Relaxed structures from a DFT study of interstitial O in a stack of monoclinic HfO2(010) between TiN(001) electrodes

They can include metastable forms and reference structures, such as a clean host or a free molecule. Learned potentials proposed many of the starting structures, and made any amorphous part.

A periodic cell (Hf56N60O113Ti60), relaxed in r2SCAN:
289
Lattice="10.59 0 0 3.6134 10.0883 0 0.1023 0.1834 29.9502" pbc="T T T"
Ti 3.267 1.359 0.041
N 10.035 4.465 0.005
Ti 8 4.886 0.028
Ti 3.87 5.775 0.011
N 12.391 6.137 0.024
Ti 10.36 6.562 -0.001
Ti 6.247 7.385 0.031
Ti 8.623 9.073 0.016
N 6.549 9.456 0.024
N 9.387 0.229 0.069
Ti 7.348 0.643 0.058
N 5.281 1.068 0.072
Ti 9.673 2.35 0.081
Ti 5.683 3.164 0.068
Ti 12.04 4.099 0.075
N 5.933 5.281 0.055
N 10.682 8.649 0.065
Ti 4.449 9.823 0.079
Ti 12.668 8.23 0.166
N 7.353 0.663 2.143
N 3.242 1.487 2.095
Ti 1.185 1.91 2.099
N 9.721 2.353 2.125
Ti 7.671 2.776 2.132
N 5.614 3.179 2.118
Ti 3.556 3.609 2.078
N 1.498 4.016 2.119
Ti 10.042 4.465 2.121
N 7.981 4.87 2.111
Ti 5.929 5.288 2.127
N 3.87 5.698 2.106
Ti 12.394 6.104 2.144
N 10.346 6.549 2.132
Ti 8.29 6.966 2.123
N 6.245 7.371 2.115
Ti 4.198 7.782 2.098
N 12.712 8.224 2.134
N 8.598 9.059 2.135
Ti 6.559 9.465 2.134
N 4.486 9.895 2.123
Ti 9.402 0.261 2.159
Ti 5.292 1.064 2.159
Ti 10.632 8.641 2.171
N 9.41 0.24 4.24
N 5.3 1.081 4.245
Ti 3.243 1.502 4.218
N 1.191 1.917 4.206
Ti 9.725 2.346 4.226
N 7.668 2.767 4.241
Ti 5.611 3.192 4.21
N 3.559 3.595 4.22
Ti 1.503 4.025 4.22
N 5.927 5.276 4.24
Ti 3.876 5.69 4.248
N 4.184 7.795 4.217
N 6.548 9.479 4.242
Ti 4.489 9.896 4.219
Ti 7.361 0.666 4.266
N 10.037 4.446 4.253
Ti 7.984 4.867 4.257
N 12.407 6.121 4.252
Ti 10.345 6.545 4.284
N 8.296 6.962 4.257
Ti 6.239 7.37 4.251
Ti 12.714 8.223 4.253
N 10.659 8.65 4.272
Ti 8.61 9.05 4.266
Ti 9.428 0.248 6.332
Ti 5.304 1.102 6.33
N 3.248 1.496 6.327
Ti 1.206 1.931 6.294
N 9.727 2.342 6.332
Ti 7.652 2.775 6.345
Ti 3.56 3.582 6.343
N 1.51 4.019 6.343
N 3.872 5.691 6.348
N 6.24 7.368 6.344
Ti 4.191 7.789 6.328
N 12.724 8.229 6.342
N 4.498 9.901 6.32
N 7.365 0.67 6.371
N 5.607 3.182 6.388
Ti 10.041 4.441 6.4
N 7.977 4.858 6.366
Ti 5.921 5.259 6.358
Ti 12.407 6.117 6.375
N 10.356 6.544 6.364
Ti 8.305 6.954 6.404
Ti 10.652 8.651 6.401
N 8.609 9.074 6.359
Ti 6.556 9.477 6.363
Ti 7.375 0.787 8.426
Ti 3.233 1.513 8.396
N 1.206 1.922 8.368
Ti 9.779 2.277 8.385
Ti 1.534 3.973 8.397
Ti 7.909 4.761 8.417
Ti 3.885 5.681 8.409
Ti 10.403 6.528 8.391
Ti 6.171 7.348 8.39
N 4.191 7.796 8.409
Ti 12.806 8.28 8.382
Ti 8.597 9.169 8.379
Ti 4.494 9.92 8.375
N 9.446 0.246 8.485
N 5.309 1.089 8.461
N 7.655 2.77 8.462
N 3.528 3.575 8.476
N 6.554 9.454 8.539
Ti 5.556 3.139 8.614
N 10.034 4.431 8.586
N 5.917 5.26 8.569
N 12.421 6.155 8.561
N 8.33 6.957 8.552
N 10.653 8.678 8.559
O 3.182 1.333 10.447
O 9.915 2.25 10.482
O 3.83 5.608 10.508
O 6.367 7.315 10.506
O 4.498 9.886 10.46
O 7.701 0.639 10.55
O 5.233 3.334 10.624
O 12.085 4.233 10.602
O 7.966 4.92 10.597
O 12.637 8.343 10.566
O 10.43 6.569 10.687
Hf 8.324 6.901 10.698
Hf 10.635 8.95 10.711
O 8.568 8.984 10.717
Hf 9.993 4.152 10.767
Hf 6.407 9.495 10.758
Hf 12.612 6.298 10.865
Hf 9.69 0.331 11.159
Hf 5.709 5.228 11.261
Hf 3.219 3.064 11.358
O 5.255 6.66 12.605
O 1.694 2.69 12.714
O 9.709 4.199 12.802
O 4.135 4.268 12.826
O 10.991 9.004 12.787
O 6.29 9.336 12.824
O 9.331 1.389 12.922
O 4.199 1.711 12.877
O 6.761 4.284 12.889
O 12.568 6.151 12.86
O 8.527 6.817 12.858
O 3.341 9.103 12.857
Hf 4.816 8.062 13.786
Hf 10.739 2.723 13.852
Hf 5.451 3.018 13.863
Hf 9.912 7.821 13.991
Hf 8.246 5.02 14.121
Hf 3.76 0.278 14.245
Hf 2.904 5.173 14.298
Hf 12.71 9.961 14.289
O 5.579 1.184 14.877
O 9.987 6.115 14.931
O 10.771 1.032 14.981
O 4.493 6.264 15.018
O 8.603 8.841 15.148
O 1.512 3.806 15.23
O 6.842 3.761 15.344
O 5.999 8.869 15.349
O 4.221 3.72 15.389
O 9.445 3.71 15.368
O 11.261 8.739 15.376
O 3.338 8.72 15.466
O 7.302 6.254 15.576
O 8.189 1.14 15.71
O 2.836 1.246 15.676
O 12.579 6.206 15.803
Hf 6.477 0.149 16.384
Hf 10.897 5.111 16.431
Hf 5.605 5.196 16.37
Hf 4.745 10.159 16.47
Hf 8.184 2.878 16.838
Hf 7.335 7.916 16.802
Hf 2.89 2.915 16.871
Hf 12.639 7.898 16.914
O 1.167 1.848 17.511
O 6.455 1.832 17.513
O 5.656 6.893 17.516
O 10.892 6.851 17.549
O 8.771 9.298 17.775
O 4.329 4.298 17.881
O 9.612 4.258 17.889
O 3.487 9.322 17.941
O 1.679 4.278 17.956
O 6.968 4.288 17.954
O 6.146 9.326 17.96
O 11.414 9.322 17.987
O 3.815 1.846 18.315
O 9.09 1.825 18.343
O 8.264 6.864 18.292
O 2.99 6.867 18.366
Hf 5.561 2.915 19.001
Hf 10.829 2.888 19.013
Hf 4.717 7.926 19.03
Hf 9.977 7.933 18.989
Hf 8.251 5.128 19.434
Hf 7.417 10.197 19.422
Hf 12.695 10.188 19.448
Hf 2.98 5.134 19.456
O 5.552 1.162 20.093
O 10.827 1.161 20.093
O 4.7 6.196 20.121
O 9.972 6.209 20.118
O 6.848 3.743 20.471
O 9.481 3.741 20.547
O 1.551 3.756 20.456
O 5.979 8.82 20.461
O 8.626 8.816 20.522
O 11.266 8.797 20.49
O 4.208 3.756 20.575
O 3.344 8.807 20.556
O 2.911 1.154 20.908
O 7.295 6.216 20.854
O 12.659 6.211 20.915
O 8.186 1.146 20.961
Hf 1.149 0.153 21.584
Hf 5.641 5.144 21.604
Hf 10.928 5.153 21.564
Hf 10.058 10.211 21.602
Hf 7.348 7.916 21.993
Hf 12.662 7.945 22.018
Hf 8.256 2.847 22.09
Hf 2.927 2.854 22.052
O 1.187 1.868 22.684
O 11.014 6.826 22.749
O 6.484 1.798 22.814
O 5.646 6.869 22.751
O 9.647 4.336 23.017
O 6.984 4.246 23.083
O 1.779 4.266 23.086
O 4.355 4.281 23.119
O 6.153 9.337 23.077
O 11.439 9.313 23.109
O 3.484 9.402 23.053
O 8.751 9.354 23.076
O 8.405 6.83 23.296
O 9.295 1.841 23.536
O 3.006 6.958 23.545
O 3.75 1.84 23.625
Hf 10 7.907 24.146
Hf 10.921 3.05 24.208
Hf 4.726 8.117 24.174
Hf 5.505 2.891 24.272
Hf 8.24 5.15 24.52
Hf 3.042 5.228 24.552
Hf 7.364 10.075 24.63
Hf 12.644 10.128 24.652
O 5.226 1.248 25.533
O 11.915 4.768 25.467
O 9.733 6.355 25.536
O 0.889 1.822 25.639
O 9.402 3.794 25.617
O 6.827 3.86 25.598
O 4.575 6.586 25.581
O 8.611 8.731 25.568
O 11.192 8.891 25.566
O 5.886 9.069 25.632
O 4.206 4.003 25.748
O 7.199 6.425 25.651
O 3.319 8.907 25.686
O 8.002 1.347 25.782
Hf 10.027 10.14 26.622
Hf 5.955 5.406 26.874
Hf 10.529 4.882 27.02
Hf 7.907 2.868 27.224
Hf 8.452 7.295 27.185
Hf 4.545 8.151 27.247
Hf 1.128 1.83 27.63
O 8.084 5.065 27.735
O 3.153 1.786 27.794
Hf 3.686 3.705 27.793
O 6.38 7.352 27.818
O 9.859 2.813 27.886
O 5.805 3.532 27.9
O 1.62 4.031 27.89
O 4.13 5.848 27.887
O 10.311 6.66 27.923
O 4.468 9.996 27.947
O 8.883 9.14 27.969
O 7.303 1.093 28.065
N 4.248 7.98 29.749
N 1.26 2.056 29.898
N 7.781 2.971 29.906
N 3.661 3.769 29.9
N 8.39 7.149 29.9

A periodic cell (Hf56N60O113Ti60), relaxed in r2SCAN:
289
Lattice="10.59 0 0 3.6134 10.0883 0 0.1023 0.1834 29.9502" pbc="T T T"
Ti 3.267 1.361 0.041
N 10.035 4.468 0.004
Ti 8 4.888 0.027
Ti 3.871 5.777 0.011
N 12.391 6.139 0.024
Ti 10.359 6.564 -0.001
Ti 6.247 7.388 0.031
Ti 8.624 9.075 0.016
N 6.549 9.458 0.024
N 9.387 0.231 0.069
Ti 7.348 0.646 0.057
N 5.281 1.07 0.072
Ti 9.673 2.352 0.081
Ti 5.683 3.166 0.068
Ti 12.04 4.102 0.075
N 5.933 5.283 0.055
N 10.682 8.651 0.065
Ti 4.449 9.825 0.079
Ti 12.668 8.232 0.166
N 7.353 0.665 2.143
N 3.242 1.489 2.095
Ti 1.185 1.912 2.099
N 9.721 2.355 2.125
Ti 7.671 2.779 2.132
N 5.614 3.182 2.118
Ti 3.556 3.612 2.078
N 1.498 4.018 2.119
Ti 10.042 4.467 2.121
N 7.981 4.872 2.111
Ti 5.929 5.29 2.127
N 3.87 5.7 2.106
Ti 12.394 6.107 2.144
N 10.345 6.551 2.132
Ti 8.29 6.968 2.123
N 6.245 7.373 2.115
Ti 4.198 7.784 2.098
N 12.712 8.226 2.134
N 8.598 9.062 2.134
Ti 6.56 9.467 2.133
N 4.487 9.897 2.123
Ti 9.402 0.263 2.159
Ti 5.292 1.066 2.159
Ti 10.632 8.643 2.171
N 9.41 0.243 4.24
N 5.3 1.083 4.246
Ti 3.243 1.504 4.218
N 1.191 1.919 4.206
Ti 9.725 2.348 4.226
N 7.668 2.769 4.241
Ti 5.611 3.194 4.21
N 3.559 3.597 4.221
Ti 1.503 4.027 4.22
N 5.927 5.278 4.241
Ti 3.876 5.692 4.248
N 4.184 7.797 4.217
N 6.548 9.481 4.242
Ti 4.489 9.898 4.219
Ti 7.361 0.668 4.266
N 10.037 4.448 4.253
Ti 7.984 4.869 4.257
N 12.407 6.123 4.252
Ti 10.345 6.548 4.284
N 8.296 6.964 4.257
Ti 6.239 7.372 4.251
Ti 12.714 8.226 4.253
N 10.659 8.652 4.272
Ti 8.61 9.052 4.266
Ti 9.428 0.25 6.332
Ti 5.304 1.104 6.331
N 3.248 1.498 6.327
Ti 1.206 1.934 6.294
N 9.727 2.344 6.332
Ti 7.652 2.777 6.345
Ti 3.56 3.585 6.343
N 1.509 4.021 6.343
N 3.872 5.693 6.348
N 6.24 7.37 6.344
Ti 4.191 7.791 6.328
N 12.724 8.231 6.342
N 4.498 9.903 6.32
N 7.365 0.672 6.371
N 5.607 3.184 6.388
Ti 10.041 4.443 6.4
N 7.977 4.86 6.366
Ti 5.921 5.261 6.358
Ti 12.406 6.12 6.375
N 10.356 6.546 6.364
Ti 8.305 6.957 6.404
Ti 10.652 8.653 6.401
N 8.609 9.076 6.359
Ti 6.556 9.479 6.363
Ti 7.375 0.789 8.426
Ti 3.233 1.516 8.396
N 1.206 1.924 8.368
Ti 9.779 2.28 8.385
Ti 1.534 3.975 8.397
Ti 7.909 4.763 8.417
Ti 3.885 5.683 8.409
Ti 10.403 6.53 8.392
Ti 6.171 7.35 8.389
N 4.191 7.798 8.409
Ti 12.806 8.283 8.382
Ti 8.597 9.171 8.38
Ti 4.494 9.922 8.375
N 9.446 0.248 8.485
N 5.309 1.091 8.461
N 7.655 2.772 8.462
N 3.528 3.578 8.476
N 6.554 9.457 8.539
Ti 5.556 3.141 8.614
N 10.034 4.433 8.586
N 5.917 5.262 8.569
N 12.421 6.157 8.561
N 8.33 6.959 8.552
N 10.653 8.68 8.559
O 3.183 1.335 10.447
O 9.915 2.252 10.482
O 3.83 5.611 10.508
O 6.367 7.317 10.506
O 4.498 9.888 10.46
O 7.701 0.641 10.551
O 5.232 3.336 10.624
O 12.085 4.236 10.602
O 7.966 4.922 10.597
O 12.637 8.345 10.567
O 10.43 6.571 10.687
Hf 8.324 6.903 10.698
O 8.568 8.986 10.715
Hf 10.635 8.951 10.711
Hf 9.993 4.154 10.767
Hf 6.407 9.497 10.758
Hf 12.611 6.3 10.865
Hf 9.69 0.333 11.159
Hf 5.709 5.23 11.26
Hf 3.218 3.066 11.357
O 5.256 6.662 12.606
O 1.693 2.691 12.713
O 9.708 4.2 12.802
O 4.134 4.27 12.827
O 10.99 9.006 12.787
O 6.29 9.338 12.824
O 9.331 1.39 12.922
O 4.199 1.712 12.877
O 6.761 4.286 12.889
O 12.568 6.153 12.86
O 8.527 6.819 12.858
O 3.341 9.104 12.857
Hf 4.816 8.064 13.786
Hf 10.739 2.724 13.852
Hf 5.451 3.02 13.863
Hf 9.912 7.823 13.991
Hf 8.246 5.022 14.121
Hf 3.76 0.28 14.245
Hf 2.903 5.174 14.298
Hf 12.71 9.962 14.289
O 5.579 1.186 14.877
O 9.987 6.117 14.931
O 10.771 1.034 14.981
O 4.493 6.265 15.018
O 8.602 8.843 15.149
O 1.511 3.807 15.231
O 6.842 3.763 15.344
O 5.998 8.87 15.35
O 4.221 3.722 15.389
O 9.445 3.712 15.368
O 11.261 8.741 15.376
O 3.338 8.721 15.466
O 7.301 6.255 15.576
O 8.189 1.141 15.711
O 2.836 1.247 15.677
O 12.579 6.208 15.803
Hf 6.477 0.151 16.384
Hf 10.897 5.113 16.431
Hf 5.604 5.197 16.37
Hf 4.744 10.161 16.47
Hf 8.184 2.88 16.838
Hf 7.335 7.918 16.802
Hf 2.889 2.917 16.871
Hf 12.638 7.9 16.914
O 1.167 1.85 17.512
O 6.455 1.834 17.513
O 5.656 6.894 17.516
O 10.892 6.853 17.549
O 8.77 9.3 17.775
O 4.329 4.299 17.881
O 9.612 4.26 17.889
O 3.486 9.323 17.941
O 1.678 4.28 17.956
O 6.968 4.29 17.954
O 6.146 9.328 17.96
O 11.414 9.323 17.987
O 3.815 1.848 18.315
O 9.09 1.826 18.343
O 8.264 6.866 18.292
O 2.99 6.868 18.366
Hf 5.561 2.917 19.001
Hf 10.829 2.89 19.013
Hf 4.717 7.928 19.031
Hf 9.977 7.935 18.989
Hf 8.251 5.13 19.434
Hf 7.417 10.199 19.422
Hf 12.695 10.19 19.448
Hf 2.98 5.136 19.456
O 5.552 1.164 20.093
O 10.826 1.162 20.093
O 4.7 6.197 20.121
O 9.972 6.211 20.119
O 6.848 3.745 20.471
O 9.481 3.743 20.547
O 1.551 3.758 20.457
O 5.979 8.822 20.462
O 8.626 8.818 20.522
O 11.266 8.799 20.49
O 4.208 3.758 20.575
O 3.343 8.809 20.555
O 2.911 1.156 20.908
O 7.295 6.217 20.854
O 12.659 6.213 20.915
O 8.186 1.148 20.961
Hf 1.148 0.155 21.584
Hf 5.641 5.145 21.604
Hf 10.928 5.155 21.564
Hf 10.057 10.212 21.602
Hf 7.347 7.918 21.993
Hf 12.662 7.947 22.018
Hf 8.256 2.849 22.09
Hf 2.927 2.856 22.052
O 1.187 1.869 22.684
O 11.014 6.828 22.749
O 6.485 1.799 22.814
O 5.646 6.87 22.752
O 9.647 4.338 23.016
O 6.984 4.248 23.083
O 1.778 4.268 23.086
O 4.355 4.283 23.119
O 6.153 9.339 23.077
O 11.438 9.315 23.108
O 3.484 9.404 23.052
O 8.751 9.357 23.076
O 8.405 6.832 23.296
O 9.295 1.843 23.537
O 3.006 6.96 23.545
O 3.75 1.842 23.625
Hf 9.999 7.909 24.145
Hf 10.921 3.052 24.208
Hf 4.726 8.119 24.174
Hf 5.505 2.893 24.271
Hf 8.241 5.152 24.52
Hf 3.041 5.23 24.552
Hf 7.364 10.077 24.63
Hf 12.644 10.129 24.651
O 5.226 1.251 25.533
O 11.915 4.772 25.468
O 9.733 6.357 25.536
O 0.893 1.827 25.64
O 9.403 3.796 25.617
O 6.828 3.862 25.598
O 4.575 6.589 25.581
O 8.611 8.733 25.568
O 11.191 8.892 25.566
O 5.886 9.072 25.632
O 4.206 4.005 25.748
O 7.199 6.427 25.651
O 3.319 8.91 25.686
O 8.003 1.349 25.782
Hf 10.027 10.142 26.622
Hf 5.954 5.408 26.873
Hf 10.529 4.884 27.021
Hf 7.907 2.871 27.224
Hf 8.452 7.297 27.185
Hf 4.545 8.153 27.247
Hf 1.129 1.832 27.631
O 8.085 5.067 27.736
O 3.153 1.789 27.795
Hf 3.686 3.708 27.793
O 6.38 7.354 27.818
O 9.86 2.815 27.886
O 5.805 3.535 27.901
O 1.62 4.033 27.89
O 4.13 5.85 27.887
O 10.311 6.663 27.923
O 4.468 9.999 27.947
O 8.883 9.143 27.969
O 7.303 1.095 28.065
N 4.248 7.983 29.748
N 1.26 2.058 29.898
N 7.781 2.973 29.906
N 3.661 3.771 29.9
N 8.39 7.151 29.9

A periodic cell (Hf56N60O113Ti60), relaxed in r2SCAN:
289
Lattice="10.59 0 0 3.6134 10.0883 0 0.1023 0.1834 29.9502" pbc="T T T"
Ti 7.343 0.627 0.048
N 10.031 4.439 0.028
Ti 8 4.87 0.033
N 12.391 6.098 0.036
Ti 10.363 6.529 0.021
N 4.141 7.746 0.045
N 10.664 8.627 0.038
N 9.37 0.204 0.067
N 5.263 1.043 0.085
Ti 3.25 1.394 0.103
Ti 9.639 2.355 0.115
Ti 5.671 3.159 0.077
Ti 12.038 4.05 0.084
N 5.923 5.253 0.05
Ti 6.226 7.281 0.091
Ti 8.662 9.03 0.084
Ti 4.357 9.789 0.114
Ti 12.674 8.175 0.173
N 7.339 0.641 2.146
N 3.227 1.464 2.133
Ti 1.162 1.895 2.123
N 9.702 2.33 2.148
N 5.6 3.153 2.128
Ti 3.54 3.566 2.091
N 1.486 3.987 2.132
Ti 10.031 4.442 2.143
N 7.97 4.844 2.129
Ti 5.913 5.261 2.147
N 3.857 5.662 2.112
N 10.342 6.523 2.148
Ti 8.294 6.93 2.149
N 6.232 7.34 2.15
Ti 6.541 9.444 2.096
N 4.466 9.865 2.146
Ti 9.387 0.233 2.173
Ti 5.284 1.043 2.165
Ti 7.657 2.758 2.151
Ti 12.385 6.068 2.164
Ti 4.183 7.743 2.171
N 12.696 8.193 2.151
Ti 10.622 8.617 2.17
N 8.588 9.034 2.152
Ti 3.231 1.468 4.228
N 1.177 1.892 4.221
Ti 9.709 2.321 4.241
Ti 5.597 3.167 4.217
N 3.547 3.571 4.233
Ti 1.493 4.001 4.24
N 4.173 7.769 4.249
N 6.537 9.453 4.245
Ti 4.482 9.87 4.236
N 9.398 0.217 4.255
Ti 7.35 0.64 4.276
N 5.289 1.057 4.255
N 7.655 2.744 4.255
N 10.026 4.423 4.268
Ti 7.972 4.841 4.278
N 5.916 5.25 4.259
Ti 3.865 5.662 4.276
N 12.397 6.095 4.267
Ti 10.338 6.524 4.297
N 8.287 6.937 4.273
Ti 6.232 7.348 4.265
Ti 12.697 8.202 4.267
N 10.649 8.627 4.281
Ti 8.594 9.032 4.265
Ti 9.416 0.229 6.345
Ti 5.293 1.079 6.34
N 3.239 1.473 6.336
Ti 1.197 1.907 6.303
N 9.716 2.32 6.344
Ti 4.182 7.771 6.33
N 4.489 9.879 6.335
N 7.353 0.649 6.379
Ti 7.64 2.753 6.356
N 5.597 3.159 6.399
Ti 3.551 3.554 6.354
N 1.499 3.997 6.356
Ti 10.029 4.417 6.411
N 7.968 4.837 6.379
Ti 5.914 5.232 6.373
N 3.863 5.667 6.365
Ti 12.394 6.096 6.384
N 10.346 6.523 6.375
Ti 8.296 6.936 6.407
N 6.232 7.345 6.361
N 12.713 8.208 6.356
Ti 10.638 8.632 6.413
N 8.599 9.052 6.364
Ti 6.552 9.458 6.387
Ti 7.364 0.77 8.434
Ti 3.224 1.491 8.407
N 1.197 1.902 8.379
Ti 9.771 2.256 8.395
Ti 1.524 3.951 8.405
Ti 7.901 4.741 8.427
Ti 3.874 5.662 8.416
Ti 10.394 6.514 8.399
Ti 6.161 7.332 8.402
N 4.181 7.776 8.419
Ti 12.798 8.262 8.391
Ti 8.589 9.145 8.39
Ti 4.486 9.902 8.386
N 9.437 0.226 8.49
N 5.301 1.071 8.469
N 7.645 2.752 8.472
N 3.52 3.555 8.487
N 6.543 9.435 8.546
Ti 5.548 3.119 8.642
N 10.026 4.412 8.589
N 5.908 5.241 8.573
N 12.411 6.137 8.565
N 8.321 6.94 8.559
N 10.646 8.66 8.561
O 3.179 1.317 10.454
O 9.908 2.235 10.482
O 3.814 5.584 10.506
O 6.363 7.295 10.513
O 4.49 9.871 10.464
O 7.693 0.626 10.551
O 5.237 3.322 10.626
O 12.075 4.22 10.603
O 7.964 4.907 10.598
O 12.629 8.327 10.568
O 10.422 6.555 10.685
Hf 8.32 6.884 10.715
Hf 10.628 8.937 10.715
O 8.56 8.968 10.708
Hf 9.985 4.136 10.772
Hf 6.401 9.482 10.764
Hf 12.6 6.284 10.872
Hf 9.682 0.319 11.169
Hf 5.692 5.229 11.272
Hf 3.214 3.053 11.36
O 5.21 6.672 12.592
O 1.692 2.673 12.704
O 9.709 4.197 12.799
O 4.134 4.267 12.816
O 10.987 9.001 12.777
O 6.291 9.335 12.821
O 9.327 1.395 12.92
O 4.203 1.714 12.871
O 6.755 4.304 12.889
O 12.554 6.143 12.858
O 8.526 6.822 12.855
O 3.335 9.111 12.853
Hf 4.81 8.074 13.789
Hf 10.745 2.729 13.854
Hf 5.456 3.023 13.861
Hf 9.916 7.826 13.993
Hf 8.25 5.023 14.127
Hf 3.766 0.282 14.24
Hf 2.913 5.183 14.296
Hf 12.713 9.975 14.293
O 5.587 1.19 14.867
O 9.995 6.115 14.919
O 10.776 1.039 14.975
O 4.503 6.273 15.012
O 8.606 8.848 15.139
O 1.52 3.816 15.215
O 6.853 3.769 15.335
O 6.006 8.881 15.341
O 4.229 3.73 15.376
O 9.455 3.717 15.364
O 11.265 8.753 15.365
O 3.346 8.725 15.451
O 7.315 6.263 15.567
O 8.199 1.154 15.705
O 2.846 1.258 15.664
O 12.586 6.219 15.79
Hf 6.486 0.165 16.384
Hf 10.908 5.122 16.428
Hf 5.617 5.209 16.364
Hf 4.757 10.172 16.465
Hf 8.196 2.89 16.839
Hf 7.345 7.929 16.796
Hf 2.903 2.924 16.865
Hf 12.644 7.912 16.905
O 1.182 1.859 17.502
O 6.465 1.852 17.504
O 5.664 6.911 17.492
O 10.896 6.869 17.529
O 8.778 9.313 17.758
O 1.691 4.291 17.939
O 4.341 4.313 17.861
O 6.981 4.307 17.944
O 9.624 4.27 17.881
O 3.494 9.339 17.916
O 6.156 9.342 17.952
O 11.423 9.339 17.97
O 9.109 1.835 18.329
O 3.829 1.863 18.302
O 2.998 6.882 18.348
O 8.271 6.88 18.282
Hf 5.573 2.942 18.998
Hf 10.842 2.893 19.008
Hf 4.729 7.949 19.018
Hf 9.986 7.956 18.983
Hf 3.816 0.126 19.419
Hf 8.268 5.146 19.422
Hf 2.996 5.151 19.434
Hf 12.716 10.197 19.438
O 5.568 1.185 20.071
O 10.843 1.172 20.094
O 4.732 6.204 20.072
O 10 6.225 20.092
O 1.565 3.77 20.436
O 6.865 3.765 20.462
O 9.5 3.762 20.533
O 3.363 8.803 20.503
O 5.995 8.838 20.453
O 8.638 8.833 20.495
O 11.292 8.816 20.463
O 4.218 3.778 20.552
O 2.931 1.173 20.898
O 8.207 1.176 20.938
O 7.329 6.227 20.856
O 12.71 6.21 20.921
Hf 1.166 0.148 21.593
Hf 6.477 0.144 21.561
Hf 5.641 5.207 21.604
Hf 10.947 5.176 21.55
Hf 2.933 2.889 22.017
Hf 7.32 7.917 21.994
Hf 12.717 7.957 22.016
Hf 8.252 2.893 22.058
O 1.221 1.879 22.7
O 11.04 6.839 22.719
O 5.638 6.904 22.711
O 6.519 1.811 22.807
O 9.64 4.396 23.006
O 8.803 9.347 23.014
O 3.475 9.41 22.959
O 1.78 4.294 23.06
O 4.362 4.322 23.098
O 6.984 4.266 23.084
O 6.143 9.344 23.114
O 11.441 9.317 23.06
O 8.415 6.872 23.314
O 3.832 1.869 23.533
O 9.323 1.912 23.498
O 2.989 7.041 23.619
Hf 10.059 7.92 24.121
Hf 10.932 3.106 24.17
Hf 5.526 2.958 24.252
Hf 4.676 8.22 24.407
Hf 8.207 5.205 24.519
Hf 3.075 5.256 24.548
Hf 7.518 10.137 24.469
Hf 12.631 10.218 24.549
O 4.619 6.43 25.45
O 5.258 1.286 25.521
O 11.913 4.826 25.451
O 9.76 6.361 25.527
O 8.723 8.761 25.544
O 11.257 8.927 25.542
O 3.417 9.247 25.496
O 9.36 3.833 25.61
O 6.745 4.01 25.612
O 7.91 1.433 25.723
O 0.886 1.984 25.685
O 4.07 3.836 25.699
O 7.226 6.53 25.684
O 6.135 9.358 25.702
Hf 10.078 10.167 26.571
Hf 5.86 5.604 26.92
Hf 10.571 4.875 26.97
Hf 8.551 7.215 27.145
Hf 7.822 2.94 27.18
Hf 0.948 1.876 27.654
Hf 3.717 3.588 27.733
O 8.106 5.105 27.749
Hf 6.471 9.519 27.747
O 3.106 1.56 27.776
O 9.766 2.834 27.901
O 5.807 3.539 27.881
O 1.622 3.93 27.88
O 4.063 5.605 27.927
O 10.376 6.646 27.92
O 6.493 7.428 27.886
O 8.647 9.211 27.919
O 4.56 10.011 28
O 7.292 1.109 28.053
N 1.232 2.045 29.928
N 7.761 2.958 29.938
N 3.645 3.697 29.902
Ti 3.937 5.927 29.92
N 8.398 7.127 29.943
N 6.619 9.594 29.916
